Relaxed structures from a DFT study of the reaction SiH3* → SiH2* + H* (decomposition of an adsorbed fragment; the group's H moves to a surface Si atom that is three or more bonds from its site, and its Si atom bonds to a surface Si atom that is two bonds from its site) at the two atoms of one dimer (Si-SiH3 and Si-H) on otherwise clean Si(001)-2×1, with one P atom in the nearest like top site that isn't bonded to the site

They can include metastable forms and reference structures, such as a clean host or a free molecule. Learned potentials proposed many of the starting structures, and made any amorphous part.

A slab (H36PSi112, net moment 1 μB), relaxed in r2SCAN+rVV10 with the first 64 atoms held:
149
Lattice="15.3748 0 0 0 15.3748 0 0 0 25" pbc="T T F"
H 1.922 0.789 6
H 5.766 0.789 6
H 9.609 0.789 6
H 13.453 0.789 6
H 1.922 3.055 6
H 5.766 3.055 6
H 9.609 3.055 6
H 13.453 3.055 6
H 1.922 4.633 6
H 5.766 4.633 6
H 9.609 4.633 6
H 13.453 4.633 6
H 1.922 6.899 6
H 5.766 6.899 6
H 9.609 6.899 6
H 13.453 6.899 6
H 1.922 8.476 6
H 5.766 8.476 6
H 9.609 8.476 6
H 13.453 8.476 6
H 1.922 10.742 6
H 5.766 10.742 6
H 9.609 10.742 6
H 13.453 10.742 6
H 1.922 12.32 6
H 5.766 12.32 6
H 9.609 12.32 6
H 13.453 12.32 6
H 1.922 14.586 6
H 5.766 14.586 6
H 9.609 14.586 6
H 13.453 14.586 6
Si 1.922 1.922 6.968
Si 5.766 1.922 6.968
Si 9.609 1.922 6.968
Si 13.453 1.922 6.968
Si 1.922 5.766 6.968
Si 5.766 5.766 6.968
Si 9.609 5.766 6.968
Si 13.453 5.766 6.968
Si 1.922 9.609 6.968
Si 5.766 9.609 6.968
Si 9.609 9.609 6.968
Si 13.453 9.609 6.968
Si 1.922 13.453 6.968
Si 5.766 13.453 6.968
Si 9.609 13.453 6.968
Si 13.453 13.453 6.968
Si 0 1.922 8.327
Si 3.844 1.922 8.327
Si 7.687 1.922 8.327
Si 11.531 1.922 8.327
Si 0 5.766 8.327
Si 3.844 5.766 8.327
Si 7.687 5.766 8.327
Si 11.531 5.766 8.327
Si 0 9.609 8.327
Si 3.844 9.609 8.327
Si 7.687 9.609 8.327
Si 11.531 9.609 8.327
Si 0 13.453 8.327
Si 3.844 13.453 8.327
Si 7.687 13.453 8.327
Si 11.531 13.453 8.327
Si 3.869 0.002 9.692
Si 7.629 0 9.685
Si 15.314 -0.001 9.682
Si 3.9 3.842 9.676
Si 7.665 3.843 9.679
Si 11.592 3.845 9.676
Si 15.357 3.844 9.687
Si 3.866 7.685 9.689
Si 7.631 7.687 9.68
Si 11.559 7.689 9.678
Si 15.314 7.688 9.682
Si 3.902 11.533 9.68
Si 7.671 11.532 9.687
Si 11.585 11.53 9.69
Si 15.35 11.531 9.689
Si 11.547 15.372 9.685
Si 1.894 0.001 10.94
Si 1.952 3.844 10.943
Si 9.636 3.85 10.926
Si 1.894 7.687 10.941
Si 9.592 7.693 10.927
Si 1.949 11.531 10.94
Si 9.582 15.369 10.948
Si 9.63 11.529 10.96
Si 5.781 3.838 11.127
Si 13.474 3.846 11.138
Si 5.75 7.677 11.146
Si 13.429 7.691 11.143
Si 5.789 11.539 11.134
Si 13.425 15.37 11.14
Si 5.75 0.011 11.157
Si 13.471 11.527 11.152
Si 9.586 1.931 12.238
Si 9.617 5.772 12.228
Si 1.925 1.921 12.27
Si 1.924 5.766 12.27
Si 1.919 9.61 12.268
Si 9.637 9.598 12.263
Si 1.92 13.453 12.267
Si 9.604 13.453 12.291
Si 13.463 1.923 12.539
Si 5.771 5.742 12.548
Si 13.451 5.762 12.548
Si 5.752 9.613 12.532
Si 5.783 1.942 12.568
Si 13.437 9.606 12.567
Si 5.766 13.455 12.555
Si 13.447 13.453 12.559
Si 7.841 5.688 13.735
Si 0.109 1.811 13.805
Si 7.846 1.948 13.782
Si 11.413 1.949 13.755
Si 3.743 2.034 13.807
Si 3.742 5.653 13.806
Si 11.395 5.782 13.759
Si 0.105 5.873 13.803
Si 0.102 9.501 13.802
Si 7.79 9.549 13.751
Si 3.735 9.72 13.802
Si 11.395 9.656 13.811
Si 3.735 13.348 13.803
Si 11.421 13.343 13.826
Si 0.106 13.559 13.805
Si 7.783 13.586 13.827
Si 2.856 0.004 14.538
Si 0.987 3.844 14.538
Si 2.862 7.686 14.537
Si 0.991 11.528 14.537
Si 8.7 11.557 14.554
Si 10.492 15.348 14.553
Si 10.611 3.857 14.873
P 8.306 3.843 15.039
Si 8.404 7.626 14.997
Si 10.811 7.698 14.995
Si 8.277 0.08 15.219
Si 10.914 11.505 15.234
Si 3.209 3.844 15.265
Si 0.636 7.687 15.259
Si 3.216 11.533 15.264
Si 0.63 15.372 15.265
H 11.337 7.662 16.391
H 5.917 7.722 16.908
Si 7.393 7.712 17.102
H 7.792 8.962 17.798
H 7.765 6.539 17.932

A slab (H36PSi112, net moment 1 μB), relaxed in r2SCAN+rVV10 with the first 64 atoms held:
149
Lattice="15.3748 0 0 0 15.3748 0 0 0 25" pbc="T T F"
H 1.922 0.789 6
H 5.766 0.789 6
H 9.609 0.789 6
H 13.453 0.789 6
H 1.922 3.055 6
H 5.766 3.055 6
H 9.609 3.055 6
H 13.453 3.055 6
H 1.922 4.633 6
H 5.766 4.633 6
H 9.609 4.633 6
H 13.453 4.633 6
H 1.922 6.899 6
H 5.766 6.899 6
H 9.609 6.899 6
H 13.453 6.899 6
H 1.922 8.476 6
H 5.766 8.476 6
H 9.609 8.476 6
H 13.453 8.476 6
H 1.922 10.742 6
H 5.766 10.742 6
H 9.609 10.742 6
H 13.453 10.742 6
H 1.922 12.32 6
H 5.766 12.32 6
H 9.609 12.32 6
H 13.453 12.32 6
H 1.922 14.586 6
H 5.766 14.586 6
H 9.609 14.586 6
H 13.453 14.586 6
Si 1.922 1.922 6.968
Si 5.766 1.922 6.968
Si 9.609 1.922 6.968
Si 13.453 1.922 6.968
Si 1.922 5.766 6.968
Si 5.766 5.766 6.968
Si 9.609 5.766 6.968
Si 13.453 5.766 6.968
Si 1.922 9.609 6.968
Si 5.766 9.609 6.968
Si 9.609 9.609 6.968
Si 13.453 9.609 6.968
Si 1.922 13.453 6.968
Si 5.766 13.453 6.968
Si 9.609 13.453 6.968
Si 13.453 13.453 6.968
Si 0 1.922 8.327
Si 3.844 1.922 8.327
Si 7.687 1.922 8.327
Si 11.531 1.922 8.327
Si 0 5.766 8.327
Si 3.844 5.766 8.327
Si 7.687 5.766 8.327
Si 11.531 5.766 8.327
Si 0 9.609 8.327
Si 3.844 9.609 8.327
Si 7.687 9.609 8.327
Si 11.531 9.609 8.327
Si 0 13.453 8.327
Si 3.844 13.453 8.327
Si 7.687 13.453 8.327
Si 11.531 13.453 8.327
Si 3.907 0.001 9.684
Si 7.669 -0.001 9.684
Si 11.59 0 9.687
Si 15.351 0.002 9.691
Si 3.86 3.844 9.682
Si 7.635 3.845 9.682
Si 11.561 3.842 9.674
Si 15.316 3.842 9.68
Si 3.906 7.686 9.683
Si 7.658 7.688 9.677
Si 11.587 7.687 9.681
Si 15.355 7.686 9.688
Si 3.866 11.531 9.688
Si 7.632 11.53 9.689
Si 11.545 11.532 9.687
Si 15.314 11.533 9.68
Si 1.951 0.001 10.941
Si 1.893 3.843 10.942
Si 9.601 3.847 10.929
Si 1.951 7.687 10.942
Si 9.622 7.693 10.926
Si 1.893 11.532 10.939
Si 9.632 15.363 10.946
Si 9.585 11.523 10.959
Si 5.797 0.002 11.146
Si 5.74 3.847 11.131
Si 13.431 3.836 11.136
Si 5.79 7.686 11.146
Si 13.471 7.684 11.142
Si 5.744 11.528 11.149
Si 13.427 11.539 11.134
Si 13.471 0.006 11.156
Si 9.64 1.923 12.24
Si 9.615 5.772 12.226
Si 1.921 1.922 12.27
Si 1.924 5.765 12.27
Si 1.922 9.611 12.268
Si 9.576 9.594 12.265
Si 9.603 13.448 12.284
Si 1.92 13.453 12.266
Si 5.762 1.937 12.546
Si 13.455 5.753 12.543
Si 13.461 9.617 12.534
Si 13.438 1.932 12.569
Si 5.77 5.754 12.55
Si 5.774 9.605 12.56
Si 5.766 13.456 12.555
Si 13.448 13.452 12.558
Si 7.826 2.046 13.743
Si 7.842 5.709 13.737
Si 11.4 5.781 13.749
Si 3.737 1.818 13.807
Si 11.386 1.855 13.804
Si 0.104 2.031 13.807
Si 0.105 5.651 13.803
Si 3.741 5.872 13.806
Si 3.739 9.503 13.802
Si 7.81 9.636 13.804
Si 11.422 9.573 13.759
Si 0.105 9.721 13.801
Si 0.106 13.346 13.804
Si 7.79 13.366 13.816
Si 3.735 13.561 13.802
Si 11.42 13.56 13.817
Si 0.991 0.002 14.537
Si 2.853 3.846 14.543
Si 0.982 7.686 14.529
Si 2.853 11.531 14.538
Si 10.49 11.557 14.546
Si 8.689 0.022 14.568
Si 10.655 3.839 14.836
P 8.343 3.867 15.048
Si 8.362 7.654 14.995
Si 10.765 7.678 14.995
Si 10.907 0.018 15.231
Si 8.279 11.507 15.226
Si 3.216 0 15.263
Si 0.629 3.842 15.268
Si 3.202 7.689 15.256
Si 0.628 11.532 15.265
H 11.33 7.681 16.376
H 6.081 7.604 17.186
Si 7.568 7.599 17.195
H 8.05 6.368 17.871
H 8.059 8.787 17.937

A slab (H36PSi112, net moment 1 μB), relaxed in r2SCAN+rVV10 with the first 64 atoms held:
149
Lattice="15.3748 0 0 0 15.3748 0 0 0 25" pbc="T T F"
H 1.922 0.789 6
H 5.766 0.789 6
H 9.609 0.789 6
H 13.453 0.789 6
H 1.922 3.055 6
H 5.766 3.055 6
H 9.609 3.055 6
H 13.453 3.055 6
H 1.922 4.633 6
H 5.766 4.633 6
H 9.609 4.633 6
H 13.453 4.633 6
H 1.922 6.899 6
H 5.766 6.899 6
H 9.609 6.899 6
H 13.453 6.899 6
H 1.922 8.476 6
H 5.766 8.476 6
H 9.609 8.476 6
H 13.453 8.476 6
H 1.922 10.742 6
H 5.766 10.742 6
H 9.609 10.742 6
H 13.453 10.742 6
H 1.922 12.32 6
H 5.766 12.32 6
H 9.609 12.32 6
H 13.453 12.32 6
H 1.922 14.586 6
H 5.766 14.586 6
H 9.609 14.586 6
H 13.453 14.586 6
Si 1.922 1.922 6.968
Si 5.766 1.922 6.968
Si 9.609 1.922 6.968
Si 13.453 1.922 6.968
Si 1.922 5.766 6.968
Si 5.766 5.766 6.968
Si 9.609 5.766 6.968
Si 13.453 5.766 6.968
Si 1.922 9.609 6.968
Si 5.766 9.609 6.968
Si 9.609 9.609 6.968
Si 13.453 9.609 6.968
Si 1.922 13.453 6.968
Si 5.766 13.453 6.968
Si 9.609 13.453 6.968
Si 13.453 13.453 6.968
Si 0 1.922 8.327
Si 3.844 1.922 8.327
Si 7.687 1.922 8.327
Si 11.531 1.922 8.327
Si 0 5.766 8.327
Si 3.844 5.766 8.327
Si 7.687 5.766 8.327
Si 11.531 5.766 8.327
Si 0 9.609 8.327
Si 3.844 9.609 8.327
Si 7.687 9.609 8.327
Si 11.531 9.609 8.327
Si 0 13.453 8.327
Si 3.844 13.453 8.327
Si 7.687 13.453 8.327
Si 11.531 13.453 8.327
Si 3.869 0.002 9.692
Si 7.628 0 9.685
Si 15.314 -0.001 9.682
Si 3.9 3.842 9.675
Si 7.665 3.843 9.679
Si 11.592 3.845 9.676
Si 15.357 3.844 9.687
Si 3.866 7.685 9.689
Si 7.631 7.687 9.68
Si 11.558 7.689 9.678
Si 15.314 7.688 9.682
Si 3.902 11.533 9.68
Si 7.671 11.532 9.687
Si 11.585 11.53 9.69
Si 15.35 11.531 9.689
Si 11.546 15.372 9.686
Si 1.894 0.001 10.941
Si 1.952 3.844 10.942
Si 9.636 3.85 10.927
Si 1.894 7.687 10.942
Si 9.592 7.693 10.927
Si 1.949 11.531 10.94
Si 9.582 15.369 10.949
Si 9.63 11.529 10.96
Si 5.781 3.838 11.127
Si 13.474 3.846 11.138
Si 5.75 7.677 11.146
Si 13.429 7.691 11.143
Si 5.789 11.539 11.134
Si 13.425 15.37 11.14
Si 5.75 0.011 11.157
Si 13.471 11.527 11.152
Si 9.586 1.931 12.239
Si 9.617 5.772 12.228
Si 1.925 1.921 12.27
Si 1.924 5.766 12.27
Si 1.919 9.61 12.267
Si 9.636 9.598 12.263
Si 1.92 13.453 12.267
Si 9.603 13.453 12.29
Si 13.463 1.923 12.539
Si 5.771 5.742 12.548
Si 13.45 5.763 12.547
Si 5.752 9.613 12.532
Si 5.782 1.942 12.568
Si 13.437 9.606 12.567
Si 5.765 13.455 12.555
Si 13.447 13.453 12.56
Si 7.842 5.688 13.734
Si 0.109 1.812 13.805
Si 7.846 1.949 13.782
Si 3.742 2.034 13.807
Si 11.412 1.951 13.756
Si 3.742 5.653 13.806
Si 11.395 5.781 13.759
Si 0.104 5.872 13.802
Si 0.103 9.5 13.802
Si 7.789 9.549 13.751
Si 3.735 9.72 13.802
Si 11.395 9.655 13.812
Si 3.735 13.347 13.803
Si 11.421 13.343 13.826
Si 0.106 13.558 13.805
Si 7.782 13.585 13.827
Si 2.856 0.004 14.537
Si 0.987 3.844 14.539
Si 2.862 7.685 14.536
Si 0.991 11.528 14.537
Si 8.699 11.557 14.555
Si 10.493 15.348 14.553
Si 10.612 3.858 14.876
P 8.307 3.844 15.038
Si 8.405 7.626 14.997
Si 10.811 7.697 14.995
Si 8.278 0.08 15.218
Si 10.914 11.504 15.234
Si 3.209 3.844 15.265
Si 0.637 7.687 15.258
Si 3.216 11.532 15.264
Si 0.631 15.372 15.264
H 11.337 7.662 16.391
H 5.923 7.671 16.917
Si 7.399 7.704 17.105
H 7.766 8.972 17.788
H 7.809 6.551 17.944

A slab (H36PSi112, net moment 1 μB), relaxed in r2SCAN+rVV10 with the first 64 atoms held:
149
Lattice="15.3748 0 0 0 15.3748 0 0 0 25" pbc="T T F"
H 1.922 0.789 6
H 5.766 0.789 6
H 9.609 0.789 6
H 13.453 0.789 6
H 1.922 3.055 6
H 5.766 3.055 6
H 9.609 3.055 6
H 13.453 3.055 6
H 1.922 4.633 6
H 5.766 4.633 6
H 9.609 4.633 6
H 13.453 4.633 6
H 1.922 6.899 6
H 5.766 6.899 6
H 9.609 6.899 6
H 13.453 6.899 6
H 1.922 8.476 6
H 5.766 8.476 6
H 9.609 8.476 6
H 13.453 8.476 6
H 1.922 10.742 6
H 5.766 10.742 6
H 9.609 10.742 6
H 13.453 10.742 6
H 1.922 12.32 6
H 5.766 12.32 6
H 9.609 12.32 6
H 13.453 12.32 6
H 1.922 14.586 6
H 5.766 14.586 6
H 9.609 14.586 6
H 13.453 14.586 6
Si 1.922 1.922 6.968
Si 5.766 1.922 6.968
Si 9.609 1.922 6.968
Si 13.453 1.922 6.968
Si 1.922 5.766 6.968
Si 5.766 5.766 6.968
Si 9.609 5.766 6.968
Si 13.453 5.766 6.968
Si 1.922 9.609 6.968
Si 5.766 9.609 6.968
Si 9.609 9.609 6.968
Si 13.453 9.609 6.968
Si 1.922 13.453 6.968
Si 5.766 13.453 6.968
Si 9.609 13.453 6.968
Si 13.453 13.453 6.968
Si 0 1.922 8.327
Si 3.844 1.922 8.327
Si 7.687 1.922 8.327
Si 11.531 1.922 8.327
Si 0 5.766 8.327
Si 3.844 5.766 8.327
Si 7.687 5.766 8.327
Si 11.531 5.766 8.327
Si 0 9.609 8.327
Si 3.844 9.609 8.327
Si 7.687 9.609 8.327
Si 11.531 9.609 8.327
Si 0 13.453 8.327
Si 3.844 13.453 8.327
Si 7.687 13.453 8.327
Si 11.531 13.453 8.327
Si 3.869 0.002 9.692
Si 7.628 0 9.685
Si 15.314 -0.001 9.682
Si 3.9 3.842 9.675
Si 7.666 3.844 9.68
Si 11.592 3.845 9.677
Si 15.357 3.844 9.687
Si 3.866 7.685 9.689
Si 7.631 7.687 9.68
Si 11.558 7.689 9.679
Si 15.314 7.688 9.682
Si 3.903 11.533 9.68
Si 7.671 11.532 9.686
Si 11.585 11.53 9.689
Si 15.351 11.531 9.689
Si 11.546 15.372 9.685
Si 1.894 0.001 10.94
Si 1.952 3.843 10.942
Si 9.636 3.851 10.928
Si 1.894 7.687 10.941
Si 9.591 7.693 10.928
Si 1.949 11.532 10.94
Si 9.582 15.37 10.948
Si 9.631 11.529 10.959
Si 5.781 3.838 11.128
Si 13.474 3.846 11.138
Si 5.75 7.677 11.147
Si 13.429 7.691 11.143
Si 5.79 11.539 11.135
Si 13.425 15.37 11.14
Si 5.75 0.011 11.158
Si 13.472 11.527 11.151
Si 9.587 1.931 12.24
Si 9.617 5.772 12.231
Si 1.926 1.921 12.27
Si 1.924 5.765 12.27
Si 1.918 9.61 12.268
Si 9.636 9.599 12.262
Si 1.92 13.454 12.267
Si 9.603 13.454 12.29
Si 13.462 1.922 12.54
Si 5.771 5.743 12.55
Si 13.45 5.762 12.547
Si 5.752 9.613 12.533
Si 5.783 1.942 12.569
Si 13.437 9.606 12.565
Si 5.766 13.455 12.556
Si 13.448 13.454 12.559
Si 7.841 5.687 13.738
Si 0.109 1.81 13.806
Si 7.847 1.948 13.783
Si 3.742 2.036 13.808
Si 11.413 1.95 13.757
Si 3.741 5.652 13.806
Si 11.396 5.78 13.759
Si 0.105 5.872 13.801
Si 0.101 9.5 13.804
Si 7.79 9.549 13.752
Si 3.734 9.72 13.802
Si 11.396 9.656 13.81
Si 3.735 13.348 13.803
Si 11.421 13.342 13.825
Si 0.107 13.559 13.805
Si 7.784 13.586 13.828
Si 2.854 0.005 14.537
Si 0.987 3.843 14.537
Si 2.86 7.685 14.537
Si 0.991 11.528 14.537
Si 8.703 11.557 14.553
Si 10.493 15.347 14.553
Si 10.612 3.857 14.879
P 8.306 3.843 15.04
Si 8.408 7.626 14.997
Si 10.814 7.697 14.992
Si 8.278 0.08 15.221
Si 10.917 11.504 15.235
Si 3.207 3.844 15.268
Si 0.634 7.686 15.259
Si 3.216 11.533 15.264
Si 0.63 15.372 15.268
H 11.337 7.664 16.389
H 5.987 7.675 17.022
Si 7.47 7.732 17.136
H 7.853 9.021 17.767
H 7.935 6.606 17.984

A slab (H36PSi112, net moment 1 μB), relaxed in r2SCAN+rVV10 with the first 64 atoms held:
149
Lattice="15.3748 0 0 0 15.3748 0 0 0 25" pbc="T T F"
H 1.922 0.789 6
H 5.766 0.789 6
H 9.609 0.789 6
H 13.453 0.789 6
H 1.922 3.055 6
H 5.766 3.055 6
H 9.609 3.055 6
H 13.453 3.055 6
H 1.922 4.633 6
H 5.766 4.633 6
H 9.609 4.633 6
H 13.453 4.633 6
H 1.922 6.899 6
H 5.766 6.899 6
H 9.609 6.899 6
H 13.453 6.899 6
H 1.922 8.476 6
H 5.766 8.476 6
H 9.609 8.476 6
H 13.453 8.476 6
H 1.922 10.742 6
H 5.766 10.742 6
H 9.609 10.742 6
H 13.453 10.742 6
H 1.922 12.32 6
H 5.766 12.32 6
H 9.609 12.32 6
H 13.453 12.32 6
H 1.922 14.586 6
H 5.766 14.586 6
H 9.609 14.586 6
H 13.453 14.586 6
Si 1.922 1.922 6.968
Si 5.766 1.922 6.968
Si 9.609 1.922 6.968
Si 13.453 1.922 6.968
Si 1.922 5.766 6.968
Si 5.766 5.766 6.968
Si 9.609 5.766 6.968
Si 13.453 5.766 6.968
Si 1.922 9.609 6.968
Si 5.766 9.609 6.968
Si 9.609 9.609 6.968
Si 13.453 9.609 6.968
Si 1.922 13.453 6.968
Si 5.766 13.453 6.968
Si 9.609 13.453 6.968
Si 13.453 13.453 6.968
Si 0 1.922 8.327
Si 3.844 1.922 8.327
Si 7.687 1.922 8.327
Si 11.531 1.922 8.327
Si 0 5.766 8.327
Si 3.844 5.766 8.327
Si 7.687 5.766 8.327
Si 11.531 5.766 8.327
Si 0 9.609 8.327
Si 3.844 9.609 8.327
Si 7.687 9.609 8.327
Si 11.531 9.609 8.327
Si 0 13.453 8.327
Si 3.844 13.453 8.327
Si 7.687 13.453 8.327
Si 11.531 13.453 8.327
Si 3.878 0 9.703
Si 15.309 0 9.685
Si 3.893 3.847 9.679
Si 7.655 3.848 9.68
Si 15.343 3.845 9.69
Si 11.564 3.852 9.695
Si 3.867 7.677 9.681
Si 7.64 7.684 9.678
Si 11.581 7.675 9.661
Si 15.328 7.683 9.676
Si 3.894 11.537 9.667
Si 7.668 11.535 9.676
Si 11.596 11.544 9.673
Si 15.357 11.534 9.685
Si 7.645 15.37 9.705
Si 11.529 15.366 9.707
Si 1.893 0.003 10.94
Si 1.941 3.844 10.942
Si 1.902 7.686 10.942
Si 9.623 7.659 10.896
Si 1.951 11.533 10.939
Si 9.64 11.569 10.921
Si 9.598 3.87 10.962
Si 9.578 15.34 11.019
Si 13.42 0.002 11.148
Si 13.457 3.848 11.148
Si 5.776 3.852 11.134
Si 5.747 7.66 11.13
Si 13.448 7.677 11.125
Si 5.774 11.546 11.108
Si 13.478 11.537 11.137
Si 5.767 0.001 11.18
Si 9.713 9.605 12.115
Si 1.915 1.923 12.271
Si 9.594 1.937 12.259
Si 1.915 5.765 12.27
Si 9.577 5.801 12.29
Si 1.945 9.61 12.266
Si 1.915 13.454 12.266
Si 9.565 13.405 12.373
Si 5.747 9.609 12.465
Si 13.493 9.601 12.516
Si 13.438 1.93 12.559
Si 5.764 1.955 12.566
Si 5.773 5.752 12.577
Si 13.434 5.769 12.558
Si 5.762 13.428 12.577
Si 13.451 13.451 12.56
Si 7.868 9.577 13.469
Si 11.449 9.595 13.7
Si 0.097 1.817 13.805
Si 3.728 2.039 13.81
Si 7.821 2.045 13.78
Si 11.381 1.96 13.779
Si 3.731 5.65 13.805
Si 11.375 5.787 13.784
Si 0.096 5.878 13.804
Si 0.126 9.5 13.792
Si 3.766 9.716 13.799
Si 3.724 13.34 13.802
Si 11.428 13.411 13.834
Si 0.106 13.561 13.807
Si 7.81 5.759 13.854
Si 7.747 13.351 13.917
Si 2.853 0.002 14.536
Si 0.978 3.848 14.54
Si 2.868 7.689 14.53
Si 0.997 11.53 14.534
Si 8.414 0.031 14.877
Si 10.707 0.004 14.853
Si 10.782 11.45 14.941
Si 10.644 3.874 14.963
Si 10.787 7.735 14.964
Si 8.389 7.838 14.978
Si 8.394 11.287 15.005
P 8.309 3.877 15.103
Si 0.63 0.003 15.261
Si 3.198 3.847 15.273
Si 0.643 7.692 15.257
Si 3.221 11.526 15.261
H 11.34 7.771 16.35
H 11.111 3.867 16.378
H 6.133 9.568 16.391
Si 7.623 9.551 16.49
H 7.994 9.538 17.934

A slab (H36PSi112, net moment 1 μB), relaxed in r2SCAN+rVV10 with the first 64 atoms held:
149
Lattice="15.3748 0 0 0 15.3748 0 0 0 25" pbc="T T F"
H 1.922 0.789 6
H 5.766 0.789 6
H 9.609 0.789 6
H 13.453 0.789 6
H 1.922 3.055 6
H 5.766 3.055 6
H 9.609 3.055 6
H 13.453 3.055 6
H 1.922 4.633 6
H 5.766 4.633 6
H 9.609 4.633 6
H 13.453 4.633 6
H 1.922 6.899 6
H 5.766 6.899 6
H 9.609 6.899 6
H 13.453 6.899 6
H 1.922 8.476 6
H 5.766 8.476 6
H 9.609 8.476 6
H 13.453 8.476 6
H 1.922 10.742 6
H 5.766 10.742 6
H 9.609 10.742 6
H 13.453 10.742 6
H 1.922 12.32 6
H 5.766 12.32 6
H 9.609 12.32 6
H 13.453 12.32 6
H 1.922 14.586 6
H 5.766 14.586 6
H 9.609 14.586 6
H 13.453 14.586 6
Si 1.922 1.922 6.968
Si 5.766 1.922 6.968
Si 9.609 1.922 6.968
Si 13.453 1.922 6.968
Si 1.922 5.766 6.968
Si 5.766 5.766 6.968
Si 9.609 5.766 6.968
Si 13.453 5.766 6.968
Si 1.922 9.609 6.968
Si 5.766 9.609 6.968
Si 9.609 9.609 6.968
Si 13.453 9.609 6.968
Si 1.922 13.453 6.968
Si 5.766 13.453 6.968
Si 9.609 13.453 6.968
Si 13.453 13.453 6.968
Si 0 1.922 8.327
Si 3.844 1.922 8.327
Si 7.687 1.922 8.327
Si 11.531 1.922 8.327
Si 0 5.766 8.327
Si 3.844 5.766 8.327
Si 7.687 5.766 8.327
Si 11.531 5.766 8.327
Si 0 9.609 8.327
Si 3.844 9.609 8.327
Si 7.687 9.609 8.327
Si 11.531 9.609 8.327
Si 0 13.453 8.327
Si 3.844 13.453 8.327
Si 7.687 13.453 8.327
Si 11.531 13.453 8.327
Si 3.884 -0.001 9.701
Si 15.33 0.002 9.692
Si 3.87 3.848 9.694
Si 7.651 3.847 9.684
Si 15.343 3.846 9.694
Si 11.555 3.852 9.693
Si 3.874 7.679 9.675
Si 7.644 7.686 9.671
Si 11.584 7.675 9.66
Si 15.341 7.683 9.674
Si 3.883 11.536 9.672
Si 7.658 11.534 9.674
Si 11.583 11.544 9.665
Si 15.355 11.532 9.68
Si 7.651 15.369 9.703
Si 11.535 15.366 9.71
Si 1.916 7.683 10.939
Si 9.625 7.659 10.892
Si 1.936 11.527 10.949
Si 9.63 11.569 10.915
Si 1.915 0.009 10.959
Si 1.917 3.849 10.983
Si 9.595 3.867 10.97
Si 9.583 15.343 11.02
Si 13.434 0.001 11.147
Si 13.447 3.848 11.139
Si 5.766 3.853 11.135
Si 5.758 7.67 11.119
Si 13.457 7.677 11.117
Si 5.767 11.544 11.109
Si 13.466 11.537 11.113
Si 5.776 15.367 11.175
Si 9.711 9.607 12.109
Si 1.925 1.921 12.303
Si 9.599 1.935 12.273
Si 1.921 5.785 12.288
Si 9.574 5.803 12.289
Si 1.984 9.599 12.26
Si 1.95 13.453 12.265
Si 9.562 13.403 12.365
Si 13.424 5.77 12.546
Si 5.743 9.61 12.468
Si 13.477 9.61 12.493
Si 13.435 13.438 12.542
Si 5.783 1.947 12.557
Si 13.43 1.932 12.555
Si 5.786 5.763 12.561
Si 5.759 13.424 12.58
Si 7.866 9.579 13.463
Si 0.118 9.57 13.744
Si 11.445 9.6 13.695
Si 0.087 1.913 13.793
Si 3.758 1.927 13.798
Si 11.393 1.947 13.794
Si 7.823 2.039 13.785
Si 0.083 5.801 13.785
Si 3.748 5.798 13.771
Si 11.379 5.8 13.778
Si 3.759 9.668 13.795
Si 3.722 13.35 13.802
Si 11.421 13.411 13.825
Si 0.097 13.469 13.769
Si 7.808 5.77 13.852
Si 7.746 13.351 13.911
Si 1.097 11.517 14.537
Si 8.432 0.025 14.868
Si 0.768 3.859 14.871
Si 3.084 3.867 14.899
Si 10.632 3.878 14.905
Si 10.779 11.453 14.936
Si 3.114 15.338 14.875
Si 0.793 15.369 14.919
Si 10.73 15.371 14.879
Si 0.785 7.698 14.962
Si 3.185 7.723 14.991
Si 10.789 7.742 14.964
Si 8.391 7.845 14.976
Si 8.392 11.289 15
P 8.315 3.881 15.095
Si 3.303 11.508 15.241
H 11.35 7.778 16.346
H 3.698 7.705 16.391
H 6.129 9.572 16.377
Si 7.618 9.557 16.485
H 7.982 9.544 17.931
